Relaxed structures from a DFT study of these cases:
- interstitial Ti in NiSi2 (Fm-3m)
- Ti on Ni's site in NiSi2 (Fm-3m)
- Ti on Si's site in NiSi2 (Fm-3m)

They can include metastable forms and reference structures, such as a clean host or a free molecule. Learned potentials proposed many of the starting structures, and made any amorphous part.

A periodic cell (Ni64Si128Ti), relaxed in r2SCAN:
193
Lattice="0 10.7726 10.7726 10.7726 0 10.7726 10.7726 10.7726 0" pbc="T T T"
Si 1.272 1.272 1.272
Si 4.114 4.114 1.272
Si 6.741 6.741 1.345
Si 9.418 9.418 1.345
Ti 2.693 2.693 2.693
Ni 8.084 5.395 2.693
Ni 5.395 8.084 2.693
Ni 10.764 8.075 2.693
Ni 8.075 10.764 2.693
Si 6.741 6.741 4.041
Si 9.424 6.735 4.041
Si 6.735 9.424 4.041
Si 9.418 9.418 4.041
Si 4.114 1.272 4.114
Si 1.272 4.114 4.114
Si 4.114 4.114 4.114
Si 6.746 4.05 4.05
Si 4.05 6.746 4.05
Si 12.109 9.413 4.05
Si 12.045 12.045 4.114
Si 9.413 12.109 4.05
Ni 8.084 2.693 5.395
Ni 5.421 5.421 5.421
Ni 10.77 5.389 5.389
Ni 2.693 8.084 5.395
Ni 8.079 8.079 5.39
Ni 13.466 8.075 5.395
Ni 10.738 10.738 5.421
Ni 5.389 10.77 5.389
Ni 8.075 13.466 5.395
Ni 13.466 13.466 5.484
Si 6.741 1.345 6.741
Si 6.741 4.041 6.741
Si 9.424 4.041 6.735
Si 4.05 4.05 6.746
Si 1.345 6.741 6.741
Si 4.041 6.741 6.741
Si 6.747 6.747 6.747
Si 9.426 6.733 6.733
Si 12.118 6.735 6.735
Si 4.041 9.424 6.735
Si 6.733 9.426 6.733
Si 9.412 9.412 6.747
Si 12.118 9.418 6.741
Si 14.814 9.418 6.741
Si 6.735 12.118 6.735
Si 9.418 12.118 6.741
Si 12.109 12.109 6.746
Si 14.823 12.109 6.746
Si 9.418 14.814 6.741
Si 12.109 14.823 6.746
Ni 5.395 2.693 8.084
Ni 10.764 2.693 8.075
Ni 2.693 5.395 8.084
Ni 8.079 5.39 8.079
Ni 13.466 5.395 8.075
Ni 5.39 8.079 8.079
Ni 10.769 8.079 8.079
Ni 2.693 10.764 8.075
Ni 8.079 10.769 8.079
Ni 13.466 10.764 8.084
Ni 5.395 13.466 8.075
Ni 10.764 13.466 8.084
Si 9.418 1.345 9.418
Si 6.735 4.041 9.424
Si 9.418 4.041 9.418
Si 12.109 4.05 9.413
Si 4.041 6.735 9.424
Si 6.733 6.733 9.426
Si 9.412 6.747 9.412
Si 12.118 6.741 9.418
Si 14.814 6.741 9.418
Si 1.345 9.418 9.418
Si 4.041 9.418 9.418
Si 6.747 9.412 9.412
Si 9.426 9.426 9.426
Si 12.118 9.424 9.424
Si 14.814 9.424 9.424
Si 17.505 9.426 9.426
Si 4.05 12.109 9.413
Si 6.741 12.118 9.418
Si 9.424 12.118 9.424
Si 12.118 12.118 9.424
Si 14.814 12.118 9.424
Si 17.507 12.118 9.424
Si 6.741 14.814 9.418
Si 9.424 14.814 9.424
Si 12.118 14.814 9.424
Si 14.814 14.814 9.424
Si 9.426 17.505 9.426
Si 12.118 17.507 9.424
Ni 10.738 5.421 10.738
Ni 5.421 10.738 10.738
Ni 8.075 2.693 10.764
Ni 5.389 5.389 10.77
Ni 2.693 8.075 10.764
Ni 8.079 8.079 10.769
Ni 13.466 8.084 10.764
Ni 10.77 10.77 10.77
Ni 16.161 10.77 10.77
Ni 8.084 13.466 10.764
Ni 13.466 13.466 10.767
Ni 10.77 16.161 10.77
Si 12.045 4.114 12.045
Si 4.114 12.045 12.045
Si 9.413 4.05 12.109
Si 6.735 6.735 12.118
Si 9.418 6.741 12.118
Si 12.109 6.746 12.109
Si 14.823 6.746 12.109
Si 4.05 9.413 12.109
Si 6.741 9.418 12.118
Si 9.424 9.424 12.118
Si 12.118 9.424 12.118
Si 14.814 9.424 12.118
Si 17.507 9.424 12.118
Si 6.746 12.109 12.109
Si 9.424 12.118 12.118
Si 12.118 12.118 12.118
Si 14.813 12.118 12.118
Si 17.508 12.118 12.118
Si 20.186 12.109 12.109
Si 6.746 14.823 12.109
Si 9.424 14.814 12.118
Si 12.118 14.813 12.118
Si 14.813 14.813 12.118
Si 17.508 14.814 12.118
Si 9.424 17.507 12.118
Si 12.118 17.508 12.118
Si 14.814 17.508 12.118
Si 12.109 20.186 12.109
Ni 8.075 5.395 13.466
Ni 13.466 5.484 13.466
Ni 5.395 8.075 13.466
Ni 10.764 8.084 13.466
Ni 8.084 10.764 13.466
Ni 13.466 10.767 13.466
Ni 5.484 13.466 13.466
Ni 10.767 13.466 13.466
Ni 16.164 13.466 13.466
Ni 21.447 13.466 13.466
Ni 13.466 16.164 13.466
Ni 13.466 21.447 13.466
Si 9.418 6.741 14.814
Si 12.109 6.746 14.823
Si 6.741 9.418 14.814
Si 9.424 9.424 14.814
Si 12.118 9.424 14.814
Si 14.814 9.424 14.814
Si 6.746 12.109 14.823
Si 9.424 12.118 14.814
Si 12.118 12.118 14.813
Si 14.813 12.118 14.813
Si 17.508 12.118 14.814
Si 9.424 14.814 14.814
Si 12.118 14.813 14.813
Si 14.813 14.813 14.813
Si 17.508 14.814 14.814
Si 20.186 14.823 14.823
Si 12.118 17.508 14.814
Si 14.814 17.508 14.814
Si 17.507 17.507 14.814
Si 14.823 20.186 14.823
Ni 10.77 10.77 16.161
Ni 13.466 13.466 16.164
Ni 16.161 16.161 16.161
Ni 21.511 16.194 16.194
Ni 18.852 18.852 16.163
Ni 16.194 21.511 16.194
Si 9.426 9.426 17.505
Si 12.118 9.424 17.507
Si 9.424 12.118 17.507
Si 12.118 12.118 17.508
Si 14.814 12.118 17.508
Si 12.118 14.814 17.508
Si 14.814 14.814 17.508
Si 17.507 14.814 17.507
Si 14.814 17.507 17.507
Si 17.505 17.505 17.505
Si 20.185 17.52 17.52
Si 17.52 20.185 17.52
Ni 18.852 16.163 18.852
Ni 16.163 18.852 18.852
Ni 21.542 18.852 18.852
Ni 18.852 21.542 18.852
Si 12.109 12.109 20.186
Si 14.823 14.823 20.186
Si 17.52 17.52 20.185
Si 20.185 20.185 20.185
Ni 13.466 13.466 21.447
Ni 16.194 16.194 21.511
Ni 18.852 18.852 21.542
Ni 21.511 21.511 21.511

A periodic cell (Ni63Si128Ti), relaxed in r2SCAN:
192
Lattice="0 10.7726 10.7726 10.7726 0 10.7726 10.7726 10.7726 0" pbc="T T T"
Ti 0 0 0
Ni 2.754 2.754 0
Ni 5.386 5.386 0
Ni 8.018 8.018 0
Si 1.427 1.427 1.427
Si 4.06 4.06 1.358
Si 6.713 6.713 1.358
Si 9.345 9.345 1.427
Ni 5.389 2.698 2.698
Ni 2.698 5.389 2.698
Ni 8.075 5.384 2.698
Ni 5.384 8.075 2.698
Ni 2.754 0 2.754
Ni 0 2.754 2.754
Ni 10.773 8.018 2.754
Ni 8.018 10.773 2.754
Si 4.04 4.04 4.04
Si 6.731 4.041 4.041
Si 4.041 6.731 4.041
Si 6.732 6.732 4.04
Si 9.419 9.419 4.042
Si 12.127 9.419 4.042
Si 9.419 12.127 4.042
Si 12.127 12.127 4.042
Si 4.06 1.358 4.06
Si 1.358 4.06 4.06
Si 9.415 6.713 4.06
Si 6.713 9.415 4.06
Ni 5.386 0 5.386
Ni 2.698 2.698 5.389
Ni 8.075 2.698 5.384
Ni 0 5.386 5.386
Ni 5.386 5.386 5.386
Ni 10.773 5.386 5.386
Ni 2.698 8.075 5.384
Ni 8.075 8.075 5.389
Ni 5.386 10.773 5.386
Ni 10.773 10.773 5.378
Si 6.713 1.358 6.713
Si 4.041 4.041 6.731
Si 6.732 4.04 6.732
Si 9.415 4.06 6.713
Si 1.358 6.713 6.713
Si 4.04 6.732 6.732
Si 6.731 6.731 6.731
Si 9.425 6.73 6.73
Si 12.121 6.73 6.73
Si 4.06 9.415 6.713
Si 6.73 9.425 6.73
Si 9.426 9.426 6.73
Si 12.12 9.426 6.73
Si 14.815 9.425 6.73
Si 6.73 12.121 6.73
Si 9.426 12.12 6.73
Si 12.12 12.12 6.73
Si 14.815 12.121 6.73
Si 9.425 14.815 6.73
Si 12.121 14.815 6.73
Ni 8.018 0 8.018
Ni 10.773 2.754 8.018
Ni 0 8.018 8.018
Ni 2.754 10.773 8.018
Ni 5.384 2.698 8.075
Ni 2.698 5.384 8.075
Ni 8.075 5.389 8.075
Ni 5.389 8.075 8.075
Ni 10.773 8.074 8.074
Ni 8.074 10.773 8.074
Ni 13.471 10.773 8.074
Ni 10.773 13.471 8.074
Si 9.345 1.427 9.345
Si 1.427 9.345 9.345
Si 9.419 4.042 9.419
Si 12.127 4.042 9.419
Si 6.713 4.06 9.415
Si 4.06 6.713 9.415
Si 6.73 6.73 9.425
Si 9.426 6.73 9.426
Si 12.12 6.73 9.426
Si 14.815 6.73 9.425
Si 4.042 9.419 9.419
Si 6.73 9.426 9.426
Si 9.424 9.424 9.424
Si 12.121 9.424 9.424
Si 14.816 9.426 9.426
Si 17.503 9.419 9.419
Si 4.042 12.127 9.419
Si 6.73 12.12 9.426
Si 9.424 12.121 9.424
Si 12.121 12.121 9.424
Si 14.816 12.12 9.426
Si 17.503 12.127 9.419
Si 6.73 14.815 9.425
Si 9.426 14.816 9.426
Si 12.12 14.816 9.426
Si 14.815 14.815 9.425
Si 9.419 17.503 9.419
Si 12.127 17.503 9.419
Ni 8.018 2.754 10.773
Ni 5.386 5.386 10.773
Ni 10.773 5.378 10.773
Ni 2.754 8.018 10.773
Ni 8.074 8.074 10.773
Ni 13.471 8.074 10.773
Ni 5.378 10.773 10.773
Ni 10.773 10.773 10.773
Ni 16.167 10.773 10.773
Ni 8.074 13.471 10.773
Ni 13.471 13.471 10.773
Ni 10.773 16.167 10.773
Si 9.419 4.042 12.127
Si 12.127 4.042 12.127
Si 6.73 6.73 12.121
Si 9.426 6.73 12.12
Si 12.12 6.73 12.12
Si 14.815 6.73 12.121
Si 4.042 9.419 12.127
Si 6.73 9.426 12.12
Si 9.424 9.424 12.121
Si 12.121 9.424 12.121
Si 14.816 9.426 12.12
Si 17.503 9.419 12.127
Si 4.042 12.127 12.127
Si 6.73 12.12 12.12
Si 9.424 12.121 12.121
Si 12.121 12.121 12.121
Si 14.816 12.12 12.12
Si 17.503 12.127 12.127
Si 6.73 14.815 12.121
Si 9.426 14.816 12.12
Si 12.12 14.816 12.12
Si 14.815 14.815 12.121
Si 17.485 14.833 12.131
Si 9.419 17.503 12.127
Si 12.127 17.503 12.127
Si 14.833 17.485 12.131
Si 20.118 12.2 12.2
Si 12.2 20.118 12.2
Ni 10.773 8.074 13.471
Ni 8.074 10.773 13.471
Ni 13.471 10.773 13.471
Ni 10.773 13.471 13.471
Ni 16.156 13.47 13.47
Ni 13.47 16.156 13.47
Ni 18.848 16.162 13.47
Ni 16.162 18.848 13.47
Si 9.425 6.73 14.815
Si 12.121 6.73 14.815
Si 6.73 9.425 14.815
Si 9.426 9.426 14.816
Si 12.12 9.426 14.816
Si 14.815 9.425 14.815
Si 6.73 12.121 14.815
Si 9.426 12.12 14.816
Si 12.12 12.12 14.816
Si 14.815 12.121 14.815
Si 17.485 12.131 14.833
Si 9.425 14.815 14.815
Si 12.121 14.815 14.815
Si 14.814 14.814 14.814
Si 17.505 14.813 14.813
Si 20.187 14.833 14.833
Si 12.131 17.485 14.833
Si 14.813 17.505 14.813
Si 17.504 17.504 14.814
Si 14.833 20.187 14.833
Ni 10.773 10.773 16.167
Ni 13.47 13.47 16.156
Ni 18.848 13.47 16.162
Ni 16.159 16.159 16.159
Ni 13.47 18.848 16.162
Ni 18.848 18.848 16.156
Si 9.419 9.419 17.503
Si 12.127 9.419 17.503
Si 9.419 12.127 17.503
Si 12.127 12.127 17.503
Si 14.833 12.131 17.485
Si 12.131 14.833 17.485
Si 14.813 14.813 17.505
Si 17.504 14.814 17.504
Si 14.814 17.504 17.504
Si 17.505 17.505 17.505
Si 20.187 17.485 17.485
Si 17.485 20.187 17.485
Ni 16.162 13.47 18.848
Ni 13.47 16.162 18.848
Ni 18.848 16.156 18.848
Ni 16.156 18.848 18.848
Si 12.2 12.2 20.118
Si 20.118 20.118 20.118
Si 14.833 14.833 20.187
Si 17.485 17.485 20.187

A periodic cell (Ni64Si127Ti), relaxed in r2SCAN:
192
Lattice="0 10.7726 10.7726 10.7726 0 10.7726 10.7726 10.7726 0" pbc="T T T"
Ti 1.347 1.347 1.347
Si 4.054 4.054 1.343
Si 6.733 6.733 1.349
Si 9.412 9.412 1.343
Ni 5.394 2.696 2.696
Ni 2.696 5.394 2.696
Ni 8.078 5.388 2.696
Ni 5.388 8.078 2.696
Ni 10.77 8.072 2.696
Ni 8.072 10.77 2.696
Si 4.037 4.037 4.037
Si 6.732 4.041 4.041
Si 4.041 6.732 4.041
Si 6.733 6.733 4.042
Si 9.425 6.734 4.041
Si 6.734 9.425 4.041
Si 9.429 9.429 4.037
Si 12.119 12.119 4.04
Si 4.054 1.343 4.054
Si 1.343 4.054 4.054
Si 12.122 9.412 4.054
Si 9.412 12.122 4.054
Ni 2.696 2.696 5.394
Ni 8.078 2.696 5.388
Ni 5.386 5.386 5.386
Ni 10.77 5.388 5.388
Ni 2.696 8.078 5.388
Ni 8.079 8.079 5.386
Ni 5.388 10.77 5.388
Ni 10.77 10.77 5.394
Si 6.733 1.349 6.733
Si 4.041 4.041 6.732
Si 6.733 4.042 6.733
Si 9.425 4.041 6.734
Si 1.349 6.733 6.733
Si 4.042 6.733 6.733
Si 6.733 6.733 6.733
Si 9.424 6.733 6.733
Si 12.117 6.733 6.733
Si 4.041 9.425 6.734
Si 6.733 9.424 6.733
Si 9.425 9.425 6.732
Si 12.118 9.422 6.733
Si 14.815 9.423 6.733
Si 6.733 12.117 6.733
Si 9.422 12.118 6.733
Si 12.119 12.119 6.725
Si 14.817 12.12 6.733
Si 9.423 14.815 6.733
Si 12.12 14.817 6.733
Ni 5.388 2.696 8.078
Ni 10.77 2.696 8.072
Ni 2.696 5.388 8.078
Ni 8.079 5.386 8.079
Ni 5.386 8.079 8.079
Ni 10.77 8.078 8.078
Ni 2.696 10.77 8.072
Ni 8.078 10.77 8.078
Ni 13.466 10.772 8.074
Ni 10.772 13.466 8.074
Si 9.412 1.343 9.412
Si 6.734 4.041 9.425
Si 9.429 4.037 9.429
Si 12.122 4.054 9.412
Si 4.041 6.734 9.425
Si 6.733 6.733 9.424
Si 9.425 6.732 9.425
Si 12.118 6.733 9.422
Si 14.815 6.733 9.423
Si 1.343 9.412 9.412
Si 4.037 9.429 9.429
Si 6.732 9.425 9.425
Si 9.425 9.425 9.425
Si 12.119 9.424 9.424
Si 14.812 9.426 9.426
Si 17.506 9.423 9.423
Si 4.054 12.122 9.412
Si 6.733 12.118 9.422
Si 9.424 12.119 9.424
Si 12.119 12.119 9.423
Si 14.815 12.119 9.424
Si 17.506 12.12 9.422
Si 6.733 14.815 9.423
Si 9.426 14.812 9.426
Si 12.119 14.815 9.424
Si 14.814 14.814 9.425
Si 9.423 17.506 9.423
Si 12.12 17.506 9.422
Ni 8.072 2.696 10.77
Ni 5.388 5.388 10.77
Ni 10.77 5.394 10.77
Ni 2.696 8.072 10.77
Ni 8.078 8.078 10.77
Ni 13.466 8.074 10.772
Ni 5.394 10.77 10.77
Ni 10.771 10.771 10.771
Ni 16.164 10.772 10.772
Ni 8.074 13.466 10.772
Ni 13.467 13.467 10.771
Ni 10.772 16.164 10.772
Si 12.119 4.04 12.119
Si 9.412 4.054 12.122
Si 6.733 6.733 12.117
Si 9.422 6.733 12.118
Si 12.119 6.725 12.119
Si 14.817 6.733 12.12
Si 4.054 9.412 12.122
Si 6.733 9.422 12.118
Si 9.424 9.424 12.119
Si 12.119 9.423 12.119
Si 14.815 9.424 12.119
Si 17.506 9.422 12.12
Si 4.04 12.119 12.119
Si 6.725 12.119 12.119
Si 9.423 12.119 12.119
Si 12.119 12.119 12.119
Si 14.816 12.119 12.119
Si 17.514 12.119 12.119
Si 20.198 12.119 12.119
Si 6.733 14.817 12.12
Si 9.424 14.815 12.119
Si 12.119 14.816 12.119
Si 14.815 14.815 12.119
Si 17.506 14.817 12.118
Si 9.422 17.506 12.12
Si 12.119 17.514 12.119
Si 14.817 17.506 12.118
Si 12.119 20.198 12.119
Ni 10.772 8.074 13.466
Ni 8.074 10.772 13.466
Ni 13.467 10.771 13.467
Ni 10.771 13.467 13.467
Ni 16.164 13.466 13.466
Ni 21.501 13.51 13.51
Ni 13.466 16.164 13.466
Ni 18.84 16.171 13.468
Ni 16.171 18.84 13.468
Ni 13.51 21.501 13.51
Si 9.423 6.733 14.815
Si 12.12 6.733 14.817
Si 6.733 9.423 14.815
Si 9.426 9.426 14.812
Si 12.119 9.424 14.815
Si 14.814 9.425 14.814
Si 6.733 12.12 14.817
Si 9.424 12.119 14.815
Si 12.119 12.119 14.816
Si 14.815 12.119 14.815
Si 17.506 12.118 14.817
Si 9.425 14.814 14.814
Si 12.119 14.815 14.815
Si 14.812 14.812 14.812
Si 17.506 14.815 14.815
Si 20.18 14.831 14.831
Si 12.118 17.506 14.817
Si 14.815 17.506 14.815
Si 17.506 17.506 14.815
Si 14.831 20.18 14.831
Ni 10.772 10.772 16.164
Ni 13.466 13.466 16.164
Ni 18.84 13.468 16.171
Ni 16.161 16.161 16.161
Ni 21.543 16.171 16.171
Ni 13.468 18.84 16.171
Ni 18.85 18.85 16.161
Ni 16.171 21.543 16.171
Si 9.423 9.423 17.506
Si 12.12 9.422 17.506
Si 9.422 12.12 17.506
Si 12.119 12.119 17.514
Si 14.817 12.118 17.506
Si 12.118 14.817 17.506
Si 14.815 14.815 17.506
Si 17.506 14.815 17.506
Si 14.815 17.506 17.506
Si 17.506 17.506 17.506
Si 20.197 17.506 17.506
Si 17.506 20.197 17.506
Ni 16.171 13.468 18.84
Ni 13.468 16.171 18.84
Ni 21.543 18.84 18.84
Ni 18.84 21.543 18.84
Ni 18.85 16.161 18.85
Ni 16.161 18.85 18.85
Si 12.119 12.119 20.198
Si 14.831 14.831 20.18
Si 17.506 17.506 20.197
Si 20.18 20.18 20.18
Ni 13.51 13.51 21.501
Ni 16.171 16.171 21.543
Ni 18.84 18.84 21.543
Ni 21.501 21.501 21.501
